Relaxed structures: Ge/Zn0.25Mg0.75S0.75Se0.25 on GaAs(110)

Each layer is strained to the substrate's lattice, and an alloy is one quasirandom cell.

A superlattice of the two layers (Ge64Mg24S24Se8Zn8), relaxed in r2SCAN:
128
Lattice="7.9917 0 0 0 11.302 0 0 0 31.9533" pbc="T T T"
Ge 5.992 4.337 0.918
Ge 1.994 4.359 0.884
Ge 1.988 9.964 0.895
Ge 6.002 9.953 0.88
Ge 0.002 0.067 1.092
Ge 3.992 0.055 1.064
Ge 4.004 5.741 1.093
Ge 7.978 5.743 1.08
Ge 4 1.656 2.945
Ge 7.985 1.669 2.961
Ge 2 3.08 2.965
Ge 5.989 3.081 2.997
Ge 0.004 7.323 2.959
Ge 3.99 7.318 2.972
Ge 1.999 8.739 3
Ge 5.991 8.72 2.99
Ge 3.995 0.235 4.949
Ge 0.004 5.875 4.945
Ge 0.003 0.236 4.956
Ge 2 4.456 4.985
Ge 5.994 4.467 4.999
Ge 3.994 5.876 4.961
Ge 1.999 10.125 5.002
Ge 5.994 10.128 4.986
Ge 0.004 7.298 6.944
Ge 0.002 1.648 6.957
Ge 4 1.649 6.95
Ge 2.001 3.059 6.988
Ge 5.997 3.062 6.992
Ge 3.997 7.298 6.959
Ge 2.001 8.712 6.992
Ge 5.996 8.711 6.984
Ge 4.001 0.236 8.948
Ge 0.004 5.889 8.943
Ge 0.003 0.231 8.952
Ge 2.002 4.478 8.981
Ge 5.999 4.478 8.982
Ge 4.001 5.89 8.962
Ge 2.004 10.125 8.99
Ge 5.997 10.12 8.992
Ge 0.005 1.644 10.944
Ge 4.002 1.655 10.939
Ge 0.006 7.292 10.943
Ge 1.999 3.063 10.978
Ge 6.003 3.063 10.976
Ge 4 7.295 10.966
Ge 2.001 8.706 10.988
Ge 6.001 8.703 11.001
Ge 4.001 0.256 12.936
Ge 0.006 0.263 12.956
Ge 1.995 4.488 12.979
Ge 6.006 4.495 12.968
Ge 0.005 5.919 12.958
Ge 4 5.89 12.965
Ge 2.006 10.154 12.971
Ge 5.997 10.153 12.995
Ge 2.013 2.881 14.831
Ge 5.986 2.887 14.809
Ge 2.007 8.578 14.855
Ge 5.995 8.573 14.897
Ge 4.007 1.485 15.032
Ge 0.01 7.194 15.042
Ge 3.998 7.176 15.041
Ge 7.989 1.506 15.055
Se 2.099 4.137 16.998
Se 5.9 4.124 16.974
Mg 7.986 5.552 17.015
Zn 4.014 5.74 16.96
S 2.022 9.71 16.966
Mg 7.969 11.067 16.986
S 5.965 9.641 17.079
Mg 4.015 11.162 17.065
S 4.045 6.875 19.038
Mg 2.066 8.279 18.98
S 3.994 1.179 19.126
Se 7.988 1.164 19.095
Mg 2.05 2.637 19.082
Mg 5.936 2.627 19.056
Zn 5.925 8.255 19.05
Se 7.943 6.887 19.151
S 1.955 4.121 21.023
S 6.031 4.076 21.01
Mg 4.02 5.472 21.047
S 2.021 9.634 20.996
S 5.956 9.556 21.032
Zn 7.962 5.426 21.108
Mg 7.971 10.941 21.104
Mg 4.005 11.02 21.065
Mg 1.991 2.573 22.925
Mg 5.992 2.556 22.915
S 7.927 6.893 22.95
S 7.985 1.149 23.011
S 3.993 1.167 23.004
S 4.047 6.888 23.036
Mg 2.002 8.222 22.97
Zn 5.973 8.223 22.987
Se 2.06 4.114 24.946
Se 5.921 4.057 24.948
S 5.973 9.565 24.948
S 2.014 9.658 24.932
Mg 7.956 5.528 24.953
Zn 4.023 5.583 24.974
Mg 7.97 10.987 24.958
Mg 4.012 11.062 25.002
S 4.051 6.88 26.931
Mg 2.065 8.289 26.927
Zn 5.932 8.282 26.94
S 3.99 1.162 27.026
Se 7.99 1.152 27.032
Mg 5.935 2.622 27.02
Mg 2.049 2.65 27.015
Se 7.941 6.891 27.085
S 6.026 4.087 28.946
S 1.967 4.15 28.933
S 2.026 9.636 28.928
S 5.953 9.558 28.91
Mg 4.033 5.495 28.967
Mg 4.009 11.015 28.992
Zn 7.959 5.414 29.054
Mg 7.968 10.916 29.051
S 3.993 1.237 30.93
S 7.991 1.203 30.946
Mg 1.983 2.674 30.878
Mg 6.004 2.658 30.914
S 7.905 6.884 30.929
Mg 1.984 8.241 30.909
S 4.074 6.942 30.976
Zn 5.998 8.376 30.978
